Relaxed surfaces of AsTiIr (F-43m)

Miller indices refer to the conventional cell with roughly a = 5.9 Å. A slab's termination, or an adsorbate's site, needn't be the most stable one. Unless it was free, the lattice is the bulk crystal's, which may come from another functional.

A (111) slab (5 As, 5 Ir and 5 Ti atoms), relaxed in PBEsol with the first 7 atoms held:
15
Lattice="4.1526 0 0 -2.0763 3.5963 0 0 0 29.9578" pbc="T T F"
Ir 0 0 11.588
As 0 2.398 12.436
Ti 0 0 14.131
Ir 0 2.398 14.979
As 2.076 1.199 15.827
Ti 0 2.398 17.522
Ir 2.076 1.199 18.37
Ti 0 2.398 7.469
Ir 2.076 1.199 8.212
As 0 0 9.011
Ti 2.076 1.199 10.746
As 0 0 19.205
Ti 2.076 1.199 20.925
Ir 0 0 21.709
As 0 2.398 22.368

A (110) slab (7 As, 7 Ir and 7 Ti atoms), relaxed in PBEsol:
21
Lattice="4.1526 0 0 0 5.8727 0 0 0 27.1579" pbc="T T F"
As 0 5.789 7.242
Ti 0 2.95 7.419
Ir 2.076 1.487 7.498
Ti 2.076 0.016 9.391
As 2.076 2.968 9.441
Ir 0 4.375 9.441
As 0 0.009 11.501
Ir 2.076 1.48 11.504
Ti 0 2.937 11.51
Ti 2.076 0.008 13.579
As 2.076 2.947 13.579
Ir 0 4.412 13.579
Ti 0 2.937 15.648
As 0 0.009 15.657
Ir 2.076 1.48 15.653
As 2.076 2.968 17.717
Ir 0 4.375 17.717
Ti 2.076 0.016 17.767
Ir 2.076 1.487 19.66
Ti 0 2.95 19.739
As 0 5.789 19.915

A (331) slab (10 As, 10 Ir and 10 Ti atoms), relaxed in PBEsol with the first 12 atoms held:
30
Lattice="4.1526 0 0 2.0763 9.0505 0 0 0 27.4993" pbc="T T F"
Ti 4.153 3.811 11.392
Ir 2.076 2.382 11.729
As 4.153 0.953 12.066
Ti 2.076 7.145 12.739
Ir 4.153 5.716 13.076
As 2.076 4.287 13.413
Ti 2.076 1.429 14.086
Ir 0 0 14.423
As 4.153 7.621 14.76
Ti 4.153 4.763 15.434
Ir 2.076 3.334 15.771
As 4.153 1.905 16.107
Ti 4.153 2.725 7.534
Ir 2.076 1.409 7.88
As 2.076 8.889 7.923
Ti 2.076 6.248 8.673
Ir 4.153 4.758 9.019
As 2.076 3.383 9.35
Ti 2.076 0.448 10.066
Ir 2.076 8.049 10.415
As 4.153 6.653 10.693
Ti 2.076 8.147 16.819
Ir 4.153 6.677 17.096
As 2.076 5.301 17.381
Ti 2.076 2.376 18.17
Ir 4.153 0.999 18.477
As 4.153 8.579 18.833
Ti 4.153 5.857 19.403
Ir 2.076 4.37 19.62
As 4.152 3.094 19.937

A (100) slab (10 As, 10 Ir and 10 Ti atoms), relaxed in PBEsol:
30
Lattice="5.8727 0 0 0 5.8727 0 0 0 29.3818" pbc="T T F"
Ir 1.468 4.405 7.731
As 5.764 0.109 8.749
As 3.045 2.827 8.749
Ti 2.965 0.029 8.865
Ti 5.844 2.908 8.865
Ir 1.468 1.468 10.312
Ir 4.405 4.405 10.312
Ti 5.87 0.003 11.739
Ti 2.939 2.934 11.739
As 2.943 0.007 11.769
As 5.866 2.93 11.769
Ir 4.405 1.468 13.227
Ir 1.468 4.405 13.215
As 0.002 0 14.691
Ti 2.933 0 14.691
Ti 0.003 2.936 14.691
As 2.934 2.936 14.691
Ir 1.468 1.468 16.167
Ir 4.405 4.405 16.155
Ti 2.939 2.939 17.643
As 5.866 2.943 17.613
As 2.943 5.866 17.613
Ti 5.87 5.87 17.643
Ir 4.405 1.468 19.07
Ir 1.468 4.405 19.07
Ti 5.844 2.965 20.516
Ti 2.965 5.844 20.516
As 3.045 3.045 20.633
As 5.764 5.764 20.633
Ir 1.468 1.468 21.65
